Relaxed structures from a DFT study of interstitial O in amorphous Ga-Zn oxide (Ga:Zn = 2:1)

They can include metastable forms and reference structures, such as a clean host or a free molecule. Learned potentials proposed many of the starting structures, and made any amorphous part.

A periodic cell (Ga48O97Zn24), relaxed in r2SCAN:
169
Lattice="12.9388 0 0 0 12.9388 0 0 0 12.9388" pbc="T T T"
O 7.439 1.196 0.105
Zn 0.43 2.906 0.122
O 3.799 5.373 0.128
O 1.283 8.789 0.124
Ga 5.434 4.487 0.22
O 4.307 8.291 0.27
O 8.857 4.842 0.495
Zn 3.732 12.687 0.457
Ga 9.18 0.863 0.612
Zn 10.404 3.654 0.683
Ga 5.183 9.801 0.844
O 6.968 9.386 0.86
O 11.774 10.138 1.045
O 6.096 5.942 1.137
O 5.253 2.973 1.218
Ga 9.937 6.187 1.234
Ga 0.961 7.348 1.217
O 1.842 12.419 1.304
Ga 6.232 1.441 1.44
Ga 4.367 6.811 1.36
O 10.366 1.973 1.533
Ga 10.557 11.566 1.595
O 9.71 7.89 1.725
O 4.976 0.175 1.783
O 0.343 2.509 2.002
O 2.54 7.08 2.124
O 8.991 12.623 2.118
Zn 8.234 9.035 2.247
O 10.708 4.912 2.327
O 12.469 7.459 2.323
Ga 11.226 8.856 2.327
O 12.043 12.55 2.285
Ga 11.816 1.439 2.507
O 4.809 9.914 2.613
O 9.795 10.244 2.706
O 2.875 4.163 2.75
Ga 0.81 11.907 2.753
Zn 6.581 5.53 2.974
O 7.122 1.457 3.121
Zn 4.431 3.212 3.061
Ga 1.184 3.574 3.231
O 4.782 6.599 3.249
O 1.188 10.09 3.164
Zn 3.076 10.069 3.271
Ga 2.629 5.864 3.518
O 8.28 6.13 3.628
Ga 7.952 12.783 3.601
Zn 4.765 12.812 3.688
Ga 9.629 4.884 3.831
O 0.836 5.282 3.752
O 5.933 4.046 3.98
O 7.447 9.021 4.007
Zn 12.397 6.542 4.144
Ga 5.923 10.028 4.13
O 11.552 9.153 4.212
O 6.486 11.79 4.154
O 11.836 1.688 4.328
O 3.474 11.599 4.371
O 0.985 12.652 4.432
O 4.663 1.694 4.475
Ga 6.469 2.435 4.572
O 8.982 3.361 4.602
Zn 9.888 10.037 4.609
Ga 0.376 9.32 4.695
O 1.475 2.768 4.863
O 10.829 5.766 4.986
Ga 4.751 7.192 4.982
Zn 7.816 7.419 5.014
O 9.001 0.322 5.055
Zn 10.12 1.918 5.072
O 4.69 9.042 5.194
Ga 0.481 1.237 5.28
O 3.15 6.276 5.282
O 0.699 7.623 5.344
Ga 2.283 11.731 5.757
O 6.204 6.803 6.003
O 0.946 10.429 6.045
O 9.085 10.659 6.144
Zn 3.776 1.679 6.181
O 6.918 2.232 6.331
O 9.255 7.93 6.39
Zn 8.369 3.475 6.5
Ga 9.937 6.218 6.475
O 2.15 0.512 6.596
Ga 1.247 3.574 6.566
Ga 1.861 6.684 6.571
Ga 9.033 12.416 6.667
O 8.333 5.31 6.759
O 0.058 2.153 6.927
O 0.596 5.253 6.998
O 10.383 2.528 7.122
O 2.982 3.23 7.079
Zn 4.178 9.25 7.103
O 3.505 11.031 7.12
Ga 6.697 5.861 7.492
Ga 9.19 9.403 7.494
O 2.461 8.182 7.574
Zn 0.927 9.323 7.612
O 10.58 12.725 7.571
O 4.839 0.848 7.673
O 7.539 12.594 7.758
Ga 6.622 1.285 7.88
Ga 11.594 1.357 7.999
O 9.172 2.461 8.031
O 10.672 5.641 8.053
O 5.678 4.525 8.237
O 2.941 5.775 8.173
Ga 4.139 12.226 8.33
O 12.859 0.009 8.439
Ga 1.563 0.737 8.376
Ga 3.831 4.209 8.369
Ga 12.474 5.913 8.432
O 12.794 7.694 8.372
O 10.688 9.924 8.422
O 4.908 8.059 8.477
O 7.72 9.743 8.528
Ga 11.652 11.555 8.725
O 7.591 6.709 8.886
Ga 3.33 7.335 9.09
O 0.163 10.282 9.101
Ga 7.246 11.392 9.169
Ga 9.312 6.155 9.289
Zn 6.613 8.307 9.291
O 2.662 12.559 9.381
O 1.512 2.223 9.465
Ga 11.785 8.791 9.454
O 5.388 11.429 9.45
O 7.002 1.96 9.565
O 11.453 2.087 9.743
O 10.28 7.588 9.876
Zn 9.631 2.928 9.962
O 4.051 3.332 10.043
Zn 6.041 3.57 9.98
O 12.725 5.176 10.097
Zn 1.728 10.967 10.075
Zn 0.018 3.224 10.269
O 9.085 4.726 10.416
O 3.162 9.646 10.415
O 11.014 12.106 10.368
O 7.92 12.027 10.706
Ga 2.752 2.288 10.848
O 2.785 6.836 10.789
Ga 4.787 10.383 10.873
O 6.204 9.191 10.972
Zn 7.717 0.96 11.076
Ga 11.193 0.759 11.267
O 11.847 8.97 11.304
Zn 9.584 11.282 11.37
O 9.579 1.693 11.585
O 6.462 4.433 11.637
Ga 10.176 8.037 11.682
O 1.754 3.632 11.751
O 8.287 7.148 11.837
O 0.789 11.332 11.759
Ga 8.054 5.318 11.877
Ga 2.399 5.393 11.907
Ga 12.261 5.569 11.874
Zn 2.82 8.463 11.94
O 9.192 9.553 12.011
O 2.746 0.882 12.063
O 12.755 1.171 12.22
Ga 7.516 8.798 12.171
O 11.834 3.85 12.327
Ga 12.867 9.9 12.519
O 10.972 6.629 12.61
O 4.611 11.089 12.582
Ga 1.153 12.914 12.581
O 0.868 6.002 12.82
O 10.286 12.431 12.87

A periodic cell (Ga48O97Zn24), relaxed in HSE06:
169
Lattice="12.9388 0 0 0 12.9388 0 0 0 12.9388" pbc="T T T"
O 7.453 1.189 0.123
Zn 0.424 2.903 0.118
O 3.801 5.366 0.115
O 1.276 8.773 0.111
Ga 5.437 4.489 0.215
O 4.307 8.288 0.283
O 8.864 4.853 0.479
Zn 3.736 12.685 0.453
Ga 9.184 0.85 0.635
Zn 10.401 3.656 0.698
Ga 5.195 9.791 0.846
O 6.974 9.371 0.852
O 11.776 10.133 1.044
O 6.08 5.932 1.149
O 5.267 2.974 1.21
Ga 9.939 6.194 1.216
Ga 0.961 7.339 1.209
O 1.841 12.427 1.304
Ga 6.24 1.445 1.447
Ga 4.361 6.799 1.357
O 10.377 1.966 1.527
Ga 10.566 11.563 1.605
O 9.718 7.885 1.735
O 4.969 0.2 1.781
O 0.339 2.516 2.005
O 2.537 7.056 2.11
Zn 8.241 9.035 2.247
O 9.006 12.63 2.15
O 10.689 4.924 2.324
O 12.477 7.463 2.318
Ga 11.232 8.854 2.322
O 12.054 12.547 2.285
Ga 11.823 1.433 2.503
O 4.821 9.929 2.61
O 9.803 10.243 2.705
O 2.871 4.154 2.762
Ga 0.821 11.912 2.757
Zn 4.428 3.198 3.045
Zn 6.57 5.519 2.985
O 7.109 1.455 3.139
Ga 1.181 3.575 3.234
O 1.203 10.099 3.169
O 4.763 6.594 3.252
Zn 3.093 10.075 3.288
Ga 2.633 5.858 3.515
O 8.263 6.127 3.643
Ga 7.953 12.793 3.619
O 0.841 5.283 3.747
Zn 4.772 12.806 3.684
Ga 9.627 4.905 3.833
O 5.921 4.028 3.978
O 7.443 9.02 4.003
Zn 12.406 6.545 4.145
Ga 5.929 10.027 4.128
O 11.569 9.164 4.2
O 6.492 11.786 4.155
O 11.836 1.667 4.322
O 3.471 11.607 4.377
O 0.986 12.655 4.434
O 4.648 1.684 4.482
Ga 6.433 2.422 4.587
O 9.013 3.378 4.609
Zn 9.915 10.048 4.609
Ga 0.387 9.324 4.688
O 1.454 2.775 4.867
O 10.82 5.794 4.982
Ga 4.744 7.19 4.981
Zn 7.803 7.426 5.022
O 8.995 0.334 5.073
Zn 10.13 1.925 5.077
O 4.694 9.038 5.188
Ga 0.478 1.238 5.275
O 3.14 6.288 5.277
O 0.697 7.631 5.35
Ga 2.284 11.732 5.761
O 6.188 6.799 6.006
O 0.956 10.424 6.039
O 9.111 10.669 6.145
Zn 3.769 1.671 6.197
O 6.903 2.244 6.34
O 9.248 7.938 6.397
Zn 8.359 3.487 6.481
Ga 9.928 6.23 6.472
O 2.149 0.505 6.602
Ga 1.243 3.567 6.573
Ga 1.856 6.681 6.568
Ga 9.04 12.42 6.675
O 8.327 5.322 6.756
O 0.061 2.142 6.924
O 0.6 5.249 7.01
O 10.395 2.52 7.131
O 2.978 3.232 7.077
Zn 4.166 9.248 7.098
O 3.511 11.034 7.117
Ga 6.695 5.864 7.492
Ga 9.191 9.413 7.492
O 2.451 8.171 7.58
Zn 0.913 9.313 7.605
O 10.578 12.725 7.59
O 4.844 0.835 7.675
O 7.547 12.603 7.762
Ga 6.619 1.285 7.884
Ga 11.601 1.351 8.003
O 9.205 2.496 8
O 10.665 5.658 8.045
O 5.675 4.535 8.241
O 2.948 5.768 8.165
Ga 4.138 12.22 8.333
O 12.857 0.003 8.437
Ga 1.558 0.724 8.377
Ga 3.834 4.206 8.362
Ga 12.463 5.916 8.428
O 12.781 7.693 8.374
O 10.683 9.926 8.43
O 4.896 8.065 8.48
O 7.717 9.757 8.513
Ga 11.648 11.555 8.741
O 7.59 6.717 8.879
Ga 3.332 7.319 9.082
O 0.16 10.28 9.098
Ga 7.241 11.397 9.163
Ga 9.306 6.161 9.283
Zn 6.607 8.319 9.278
O 2.659 12.551 9.374
O 1.514 2.211 9.461
Ga 11.783 8.794 9.453
O 5.388 11.431 9.454
O 6.993 1.955 9.567
O 11.461 2.087 9.741
O 10.281 7.585 9.873
Zn 9.635 2.929 9.952
O 4.044 3.323 10.031
Zn 6.032 3.566 9.982
O 12.708 5.176 10.091
Zn 1.725 10.962 10.085
Zn 0.028 3.228 10.255
O 9.077 4.729 10.4
O 3.171 9.665 10.44
O 11.019 12.108 10.383
O 7.916 12.025 10.697
Ga 2.747 2.286 10.843
O 2.792 6.829 10.782
Ga 4.798 10.388 10.882
O 6.207 9.19 10.972
Zn 7.719 0.955 11.084
Ga 11.194 0.769 11.259
O 11.845 8.971 11.299
Zn 9.574 11.291 11.381
O 9.579 1.684 11.569
O 6.464 4.438 11.637
O 1.753 3.633 11.739
Ga 10.177 8.036 11.67
O 8.288 7.145 11.833
O 0.789 11.326 11.773
Ga 8.058 5.317 11.865
Ga 2.398 5.392 11.903
Ga 12.259 5.564 11.871
Zn 2.829 8.458 11.938
O 9.19 9.545 11.994
O 2.741 0.881 12.056
O 12.753 1.163 12.221
Ga 7.52 8.793 12.164
O 11.833 3.856 12.339
Ga 12.865 9.891 12.519
O 10.974 6.632 12.599
O 4.632 11.086 12.591
Ga 1.152 12.911 12.581
O 0.867 6.001 12.807
O 10.269 12.42 12.89

A periodic cell (Ga48O97Zn24, charge -1, net moment 1 μB), relaxed in r2SCAN:
169
Lattice="12.9388 0 0 0 12.9388 0 0 0 12.9388" pbc="T T T"
O 7.42 1.208 0.092
Zn 0.399 2.916 0.109
O 3.81 5.36 0.089
O 1.276 8.781 0.12
Ga 5.441 4.457 0.195
O 4.319 8.286 0.222
Zn 3.762 12.707 0.433
Ga 9.181 0.887 0.586
O 8.845 4.903 0.627
Zn 10.409 3.706 0.809
O 6.955 9.455 0.84
Ga 5.159 9.813 0.819
O 11.781 10.155 1.04
O 6.102 5.944 1.094
Ga 0.957 7.331 1.213
O 5.292 3 1.268
Ga 9.976 6.248 1.275
Ga 4.375 6.804 1.318
O 1.851 12.409 1.273
Ga 6.234 1.449 1.465
O 10.392 1.972 1.53
Ga 10.55 11.592 1.57
O 5.024 0.123 1.758
O 9.712 7.943 1.75
O 0.375 2.513 1.994
O 2.56 7.061 2.083
O 8.954 12.628 2.059
Zn 8.227 9.099 2.228
O 12.477 7.478 2.336
Ga 11.241 8.885 2.329
O 12.042 12.564 2.255
O 10.784 4.985 2.362
Ga 11.837 1.452 2.524
O 4.774 9.848 2.589
O 9.796 10.289 2.696
Ga 0.8 11.909 2.714
O 2.995 4.132 2.812
Zn 6.596 5.548 2.932
O 1.163 10.083 3.124
O 7.101 1.468 3.158
Zn 4.556 3.147 3.232
Ga 1.283 3.549 3.216
O 4.787 6.58 3.236
Zn 3.043 10.082 3.207
Ga 2.696 5.85 3.492
O 8.304 6.147 3.61
Ga 7.923 12.777 3.561
O 0.886 5.276 3.661
Zn 4.759 12.847 3.705
Ga 9.631 4.892 3.822
O 6.075 4.068 4.031
O 7.398 9.002 3.958
Zn 12.401 6.457 4.119
Ga 5.88 10.022 4.112
O 6.471 11.768 4.116
O 11.545 9.183 4.203
O 11.857 1.658 4.337
O 8.991 3.259 4.309
O 4.473 1.646 4.415
O 3.513 11.527 4.378
O 1.015 12.658 4.377
Ga 7.191 2.758 4.551
Zn 9.926 10.129 4.584
Ga 0.375 9.288 4.662
O 1.442 2.791 4.886
O 9.05 0.249 4.969
O 10.835 5.693 5.019
Ga 4.795 7.158 4.988
Zn 7.836 7.448 4.989
Zn 10.14 1.926 5.124
O 4.729 9.001 5.223
Ga 0.498 1.223 5.297
O 3.166 6.277 5.275
O 0.686 7.589 5.307
Ga 2.265 11.71 5.712
O 6.255 6.757 5.999
O 0.915 10.413 6.004
Zn 3.673 1.714 6.08
O 9.052 10.599 6.118
O 7.189 2.231 6.368
O 9.209 7.818 6.44
Ga 9.874 6.088 6.495
Ga 1.855 6.675 6.544
O 2.046 0.48 6.56
Ga 1.215 3.584 6.592
O 8.351 5.035 6.633
Ga 9.008 12.379 6.596
O 0.08 2.151 6.991
O 10.281 2.443 6.968
O 0.57 5.273 7.003
O 2.939 3.206 7.113
Zn 4.16 9.24 7.098
O 3.409 10.989 7.128
Zn 8.624 3.244 7.318
Ga 6.776 5.682 7.391
O 4.756 0.775 7.494
Ga 9.18 9.349 7.474
O 10.518 12.708 7.549
O 2.431 8.161 7.562
Zn 0.924 9.338 7.595
Ga 6.51 1.19 7.72
O 7.503 12.535 7.678
Ga 11.443 1.443 7.958
O 10.632 5.624 8.107
O 5.658 4.463 8.171
O 2.94 5.75 8.165
Ga 1.457 0.797 8.331
Ga 4.061 12.22 8.291
Ga 3.831 4.179 8.385
Ga 12.448 5.929 8.44
O 12.765 7.708 8.385
O 10.677 9.937 8.367
O 12.741 0.115 8.513
O 4.871 8.091 8.508
O 7.701 9.692 8.503
Ga 11.608 11.592 8.684
O 7.606 6.583 8.832
Ga 3.31 7.31 9.075
O 0.141 10.326 9.055
Ga 7.208 11.358 9.115
O 8.175 3.283 9.205
Zn 6.623 8.21 9.24
O 2.59 12.607 9.325
Ga 9.327 6.194 9.376
Ga 11.765 8.841 9.437
O 5.343 11.422 9.389
O 6.653 1.636 9.545
O 1.513 2.254 9.469
O 11.355 2.159 9.756
Zn 6.208 3.556 9.896
O 10.22 7.703 9.867
Zn 1.701 11.005 10.044
O 4.092 3.346 10.066
O 12.697 5.176 10.105
Zn 0.012 3.216 10.228
O 10.978 12.102 10.346
Zn 9.736 3.132 10.377
O 3.12 9.669 10.404
O 9.402 4.992 10.75
O 7.895 11.992 10.654
Ga 2.772 2.308 10.835
O 2.752 6.837 10.779
Ga 4.772 10.364 10.822
O 6.21 9.191 10.907
Zn 7.663 0.922 11.063
Ga 11.192 0.736 11.257
O 11.845 9.006 11.289
Zn 9.561 11.299 11.354
O 9.562 1.644 11.646
O 6.532 4.411 11.636
O 1.74 3.63 11.749
Ga 10.173 8.081 11.695
O 0.779 11.345 11.744
Ga 2.381 5.388 11.899
Ga 12.212 5.569 11.878
O 8.261 7.216 11.871
Zn 2.805 8.471 11.919
O 2.764 0.887 12.042
Ga 8.046 5.395 12.003
Ga 7.499 8.872 12.15
O 9.195 9.594 12.054
O 12.766 1.182 12.172
O 11.775 3.861 12.365
Ga 12.873 9.91 12.515
O 4.597 11.082 12.535
O 10.996 6.701 12.646
Ga 1.169 12.928 12.555
O 0.844 5.989 12.814
O 10.301 12.437 12.848

A periodic cell (Ga48O97Zn24, charge -1, net moment 1 μB), relaxed in HSE06:
169
Lattice="12.9388 0 0 0 12.9388 0 0 0 12.9388" pbc="T T T"
O 7.432 1.202 0.104
Zn 0.397 2.913 0.105
O 3.811 5.355 0.078
O 1.27 8.765 0.109
Ga 5.443 4.459 0.196
O 4.317 8.284 0.236
Zn 3.766 12.705 0.432
Ga 9.187 0.878 0.598
O 8.85 4.91 0.609
Zn 10.406 3.705 0.819
O 6.962 9.438 0.834
Ga 5.172 9.803 0.822
O 11.784 10.15 1.04
O 6.085 5.939 1.104
Ga 0.957 7.322 1.206
O 5.304 3.002 1.262
Ga 9.976 6.25 1.259
Ga 4.368 6.796 1.316
O 1.85 12.42 1.278
Ga 6.242 1.454 1.466
O 10.398 1.967 1.529
Ga 10.558 11.591 1.578
O 5.021 0.145 1.755
O 9.722 7.937 1.755
O 0.372 2.521 1.998
O 2.556 7.039 2.072
O 8.964 12.629 2.078
Zn 8.236 9.097 2.228
O 12.484 7.478 2.329
Ga 11.247 8.883 2.324
O 12.051 12.564 2.256
O 10.761 4.992 2.361
Ga 11.843 1.45 2.521
O 4.784 9.863 2.587
O 9.806 10.287 2.695
Ga 0.807 11.917 2.723
O 2.991 4.128 2.825
Zn 6.585 5.548 2.941
O 1.174 10.094 3.129
O 7.101 1.47 3.162
Zn 4.553 3.137 3.231
Ga 1.28 3.551 3.22
O 4.773 6.585 3.239
Zn 3.057 10.098 3.218
Ga 2.697 5.847 3.491
O 8.29 6.147 3.623
Ga 7.923 12.783 3.568
O 0.888 5.277 3.66
Zn 4.763 12.851 3.703
Ga 9.621 4.904 3.825
O 6.072 4.058 4.027
O 7.399 9.005 3.955
Zn 12.405 6.459 4.121
Ga 5.888 10.022 4.108
O 6.475 11.766 4.112
O 11.561 9.186 4.192
O 11.854 1.646 4.33
O 8.986 3.271 4.32
O 4.461 1.643 4.42
O 3.502 11.542 4.381
O 1.003 12.66 4.386
Ga 7.19 2.759 4.552
Zn 9.953 10.137 4.583
Ga 0.385 9.292 4.656
O 1.422 2.799 4.888
O 9.041 0.25 4.979
O 10.823 5.706 5.016
Ga 4.79 7.16 4.988
Zn 7.825 7.456 4.997
Zn 10.139 1.927 5.118
O 4.741 9.001 5.221
Ga 0.492 1.229 5.296
O 3.158 6.293 5.269
O 0.683 7.596 5.313
Ga 2.263 11.716 5.717
O 6.244 6.75 5.999
O 0.927 10.407 6
Zn 3.678 1.707 6.094
O 9.079 10.606 6.119
O 7.177 2.231 6.366
O 9.206 7.826 6.444
Ga 9.871 6.1 6.493
Ga 1.852 6.676 6.542
O 2.044 0.482 6.563
Ga 1.212 3.579 6.595
O 8.353 5.049 6.647
Ga 9.005 12.38 6.603
O 0.074 2.151 6.986
O 10.282 2.432 6.966
O 0.577 5.272 7.013
O 2.936 3.212 7.108
Zn 4.149 9.243 7.094
O 3.419 10.999 7.123
Zn 8.625 3.243 7.289
Ga 6.776 5.689 7.395
O 4.762 0.775 7.51
Ga 9.183 9.358 7.473
O 2.424 8.153 7.568
Zn 0.91 9.329 7.59
O 10.493 12.709 7.582
Ga 6.513 1.193 7.728
O 7.496 12.536 7.674
Ga 11.438 1.436 7.957
O 10.631 5.643 8.101
O 5.656 4.476 8.178
O 2.947 5.747 8.158
Ga 1.451 0.782 8.33
Ga 4.062 12.22 8.296
Ga 3.833 4.178 8.376
Ga 12.444 5.933 8.438
O 12.758 7.708 8.392
O 10.676 9.937 8.374
O 12.735 0.103 8.475
O 4.86 8.096 8.51
O 7.7 9.704 8.491
Ga 11.601 11.592 8.696
O 7.607 6.595 8.827
Ga 3.312 7.298 9.067
O 0.138 10.325 9.054
Ga 7.203 11.363 9.109
O 8.171 3.27 9.193
Zn 6.616 8.223 9.23
O 2.585 12.596 9.317
Ga 9.325 6.204 9.371
Ga 11.767 8.845 9.441
O 5.343 11.426 9.396
O 6.682 1.651 9.54
O 1.509 2.236 9.467
O 11.363 2.149 9.754
Zn 6.186 3.555 9.902
O 10.225 7.702 9.867
O 4.08 3.334 10.051
O 12.685 5.173 10.099
Zn 1.699 10.998 10.055
Zn 0.016 3.217 10.213
Zn 9.741 3.123 10.379
O 3.131 9.685 10.426
O 10.996 12.1 10.364
O 7.901 11.99 10.64
O 9.386 4.986 10.725
Ga 2.764 2.303 10.829
O 2.759 6.829 10.771
Ga 4.782 10.371 10.832
O 6.214 9.193 10.909
Zn 7.666 0.911 11.069
Ga 11.195 0.739 11.259
O 11.846 9.005 11.289
Zn 9.557 11.304 11.361
O 9.569 1.633 11.647
O 6.53 4.419 11.637
O 1.74 3.631 11.738
Ga 10.176 8.08 11.688
O 0.785 11.338 11.76
Ga 2.382 5.387 11.895
Ga 12.213 5.563 11.875
O 8.263 7.212 11.867
Zn 2.813 8.465 11.917
O 2.759 0.885 12.036
Ga 8.052 5.393 11.987
O 9.195 9.585 12.038
Ga 7.505 8.864 12.144
O 12.767 1.173 12.178
O 11.775 3.866 12.374
Ga 12.874 9.902 12.518
O 4.618 11.078 12.546
O 10.995 6.697 12.633
Ga 1.17 12.924 12.559
O 0.844 5.987 12.802
O 10.292 12.428 12.862

A periodic cell (Ga48O97Zn24, charge -2), relaxed in r2SCAN:
169
Lattice="12.9388 0 0 0 12.9388 0 0 0 12.9388" pbc="T T T"
O 3.799 5.343 0.026
O 7.416 1.22 0.087
Zn 0.396 2.9 0.123
Ga 5.44 4.449 0.121
O 1.232 8.764 0.094
O 4.3 8.282 0.208
Zn 3.756 12.709 0.419
Ga 9.177 0.904 0.568
O 8.826 4.924 0.797
O 6.956 9.484 0.844
Ga 5.151 9.804 0.807
Zn 10.411 3.735 0.89
O 11.754 10.16 1.022
O 6.074 5.932 1.058
O 5.3 3.018 1.24
Ga 0.916 7.299 1.172
Ga 4.35 6.779 1.278
O 1.838 12.398 1.262
Ga 10.001 6.279 1.361
Ga 6.235 1.466 1.46
O 10.39 1.97 1.538
Ga 10.533 11.605 1.568
O 5.01 0.148 1.747
O 9.71 7.963 1.848
O 0.388 2.486 2.01
O 2.535 7.021 2.029
O 8.935 12.645 2.048
Zn 8.22 9.133 2.247
Ga 11.249 8.912 2.343
O 12.033 12.56 2.26
O 10.83 5.007 2.431
O 12.49 7.503 2.356
Ga 11.834 1.447 2.531
O 4.761 9.853 2.573
O 9.788 10.324 2.721
Ga 0.794 11.908 2.712
O 2.995 4.114 2.803
Zn 6.605 5.535 2.88
O 1.163 10.082 3.119
O 7.084 1.477 3.169
Zn 4.569 3.152 3.222
Ga 1.289 3.531 3.23
O 4.763 6.569 3.206
Zn 3.037 10.089 3.199
Ga 2.695 5.842 3.463
O 0.888 5.263 3.646
O 8.298 6.146 3.583
Ga 7.912 12.783 3.556
Zn 4.756 12.863 3.693
Ga 9.627 4.906 3.864
O 6.088 4.072 4.011
O 7.357 8.993 3.955
Zn 12.398 6.436 4.101
Ga 5.854 10.026 4.107
O 6.456 11.769 4.099
O 11.564 9.232 4.207
O 11.858 1.656 4.345
O 9.007 3.248 4.295
O 4.455 1.654 4.412
O 3.508 11.54 4.359
O 1.006 12.649 4.382
Ga 7.205 2.774 4.569
Zn 9.942 10.147 4.611
Ga 0.394 9.275 4.661
O 1.449 2.786 4.906
O 9.039 0.239 4.967
O 10.84 5.726 5.032
Ga 4.78 7.157 4.958
Zn 7.823 7.429 4.97
Zn 10.134 1.909 5.127
O 4.678 9.002 5.196
Ga 0.5 1.218 5.304
O 3.158 6.267 5.251
O 0.683 7.573 5.306
Ga 2.28 11.704 5.714
O 6.227 6.791 5.994
O 0.95 10.387 6.009
Zn 3.706 1.71 6.103
O 9.031 10.609 6.125
O 7.212 2.284 6.393
O 9.22 7.865 6.387
O 8.343 5.108 6.475
Ga 9.883 6.146 6.509
Ga 1.861 6.651 6.539
O 2.053 0.472 6.565
Ga 1.246 3.557 6.628
Ga 9.011 12.389 6.608
O 0.072 2.136 6.997
O 10.225 2.347 6.987
O 0.598 5.247 7.023
O 2.973 3.193 7.141
Zn 4.153 9.229 7.093
O 3.458 11.001 7.103
Zn 8.668 3.347 7.31
Ga 6.809 5.706 7.364
O 4.793 0.788 7.514
Ga 9.135 9.346 7.475
O 10.558 12.655 7.527
O 2.423 8.141 7.56
Zn 0.888 9.29 7.595
O 7.515 12.559 7.694
Ga 6.548 1.243 7.769
Ga 11.443 1.411 7.973
O 10.648 5.55 8.062
O 5.702 4.473 8.159
O 2.994 5.733 8.151
Ga 1.458 0.769 8.339
Ga 4.082 12.229 8.288
Ga 3.884 4.159 8.427
Ga 12.428 5.891 8.441
O 12.733 7.676 8.352
O 10.618 9.902 8.411
O 12.744 0.092 8.546
O 4.861 8.12 8.53
O 7.658 9.709 8.492
Ga 11.607 11.55 8.702
O 7.637 6.624 8.786
O 0.109 10.284 9.045
O 8.47 3.992 9.114
Ga 3.314 7.293 9.068
Ga 7.204 11.376 9.121
Zn 6.631 8.195 9.248
O 2.591 12.571 9.313
Ga 9.26 5.853 9.392
Ga 11.674 8.736 9.42
O 5.341 11.429 9.404
O 6.791 1.752 9.525
O 1.521 2.233 9.461
O 11.356 2.162 9.759
Zn 6.527 3.665 9.797
O 10.207 7.499 9.85
Zn 1.672 10.977 10.023
O 4.095 3.366 10.108
O 12.671 5.15 10.117
Zn 0.029 3.2 10.232
O 10.955 12.11 10.34
Zn 9.726 3.19 10.393
O 3.105 9.668 10.406
O 7.877 11.995 10.672
Ga 2.784 2.308 10.83
O 2.714 6.833 10.761
Ga 4.761 10.352 10.815
O 6.194 9.172 10.917
Zn 7.642 0.94 11.044
O 9.64 5.054 11.055
Ga 11.179 0.755 11.234
O 11.791 8.966 11.256
Zn 9.551 11.291 11.351
O 9.551 1.661 11.623
O 6.628 4.414 11.629
Ga 10.112 7.988 11.643
O 1.71 3.606 11.739
O 0.747 11.321 11.727
Ga 2.33 5.375 11.872
Ga 12.091 5.544 11.873
Zn 2.774 8.463 11.909
O 2.748 0.87 12.028
O 8.245 7.21 11.962
O 9.19 9.563 11.984
Ga 8.119 5.386 12.122
O 12.755 1.168 12.169
Ga 7.493 8.88 12.157
O 11.767 3.842 12.445
Ga 12.817 9.878 12.475
O 4.588 11.077 12.529
Ga 1.152 12.904 12.537
O 11.021 6.761 12.747
O 0.788 5.968 12.778
O 10.283 12.442 12.843
